Relaxed structures from a DFT study of the aqueous oxidation of the Si-C bond of SiF3-CH3 (a cluster model of a low-k organosilicate) by H2O2 with F⁻; 3 further explicit waters, its parts already together, multistep oxidation

They can include metastable forms and fragments. Learned potentials proposed many of the starting structures.

The reactants' complex (1 C, 4 F, 11 H, 5 O and 1 Si atoms, charge -1, singlet), relaxed in B3LYP-D4 in a continuum of water:
22
pbc="F F F"
F -0.91 -0.971 -0.64
Si 0.42 -1.601 -1.258
F -0.131 -2.835 -2.131
F 1.19 -2.336 -0.061
C 1.41 -0.505 -2.316
O 1.38 0.361 0.763
O 1.529 1.761 0.443
F -0.42 0.322 2.55
O -0.749 2.302 -0.891
O -0.585 -2.294 2.595
O -2.296 1.401 1.152
H 1.808 0.349 -1.754
H 0.775 -0.134 -3.137
H 2.243 -1.077 -2.753
H 0.691 0.365 1.504
H 0.725 1.951 -0.118
H -1.384 1.988 -0.194
H -0.902 1.724 -1.654
H 0.028 -2.575 1.9
H -0.532 -1.301 2.582
H -2.693 2.112 1.676
H -1.597 0.992 1.743

The products' complex (1 C, 4 F, 11 H, 5 O and 1 Si atoms, charge -1, singlet), relaxed in B3LYP-D4 in a continuum of water:
22
pbc="F F F"
F 0.946 -2.742 -0.511
Si 0.838 -1.626 -1.788
F -0.788 -1.859 -1.815
F 0.685 -0.571 -3.103
C -2.471 0.877 -0.012
O -1.459 1.441 0.822
O 1.548 -0.423 -0.899
F 1.744 -2.631 -2.718
O 2.116 -0.775 1.726
O -0.443 -0.372 2.544
O 0.629 2.116 -0.786
H -3.284 0.52 0.635
H -2.081 0.027 -0.595
H -2.878 1.631 -0.707
H -0.71 1.739 0.246
H 1.782 -0.629 0.044
H 2.66 -0.032 2.029
H 1.212 -0.602 2.098
H -0.826 0.316 1.936
H -0.556 -0.014 3.437
H 0.997 1.205 -0.92
H 0.338 2.404 -1.664

An intermediate (1 C, 4 F, 11 H, 5 O and 1 Si atoms, charge -1, singlet), relaxed in B3LYP-D4 in a continuum of water:
22
pbc="F F F"
F 0.645 3.321 2.19
Si 0.52 1.992 1.144
F -0.485 1.255 2.231
F 2.123 1.692 1.331
C -0.153 2.928 -0.312
O 1.844 -1.827 0.408
O 0.772 -2.777 0.572
F 0.449 0.468 0.228
O -1.229 -1.536 2.131
O -0.126 -2.887 -1.932
O -1.041 -0.318 -1.922
H -0.205 4.011 -0.136
H 0.467 2.739 -1.203
H -1.166 2.561 -0.547
H 1.372 -0.96 0.402
H 0.429 -2.889 -0.365
H -0.988 -0.594 2.108
H -0.543 -1.975 1.584
H -0.878 -3.488 -2.045
H -0.506 -1.974 -2.008
H -0.53 0.047 -1.169
H -0.77 0.21 -2.688

An intermediate (1 C, 4 F, 11 H, 5 O and 1 Si atoms, charge -1, singlet), relaxed in B3LYP-D4 in a continuum of water:
22
pbc="F F F"
F -0.53 1.535 -0.559
Si -1.359 0.483 0.444
F -0.331 1.081 1.726
F -2.116 -0.145 -0.934
C -2.936 1.1 1.217
O -1.027 -2.218 0.185
O -0.653 -1.015 0.892
F 1.404 -2.801 -0.717
O 1.118 0.76 -2.631
O 2.528 -0.737 -0.897
O 2.332 0.689 1.369
H -3.678 0.286 1.261
H -3.371 1.892 0.584
H -2.796 1.506 2.229
H -0.148 -2.495 -0.177
H 0.43 1.077 -2.013
H 2.041 -0.191 -1.575
H 0.643 0.214 -3.276
H 2.462 -0.228 -0.039
H 1.928 -1.84 -0.791
H 2.679 0.217 2.142
H 1.379 0.831 1.561
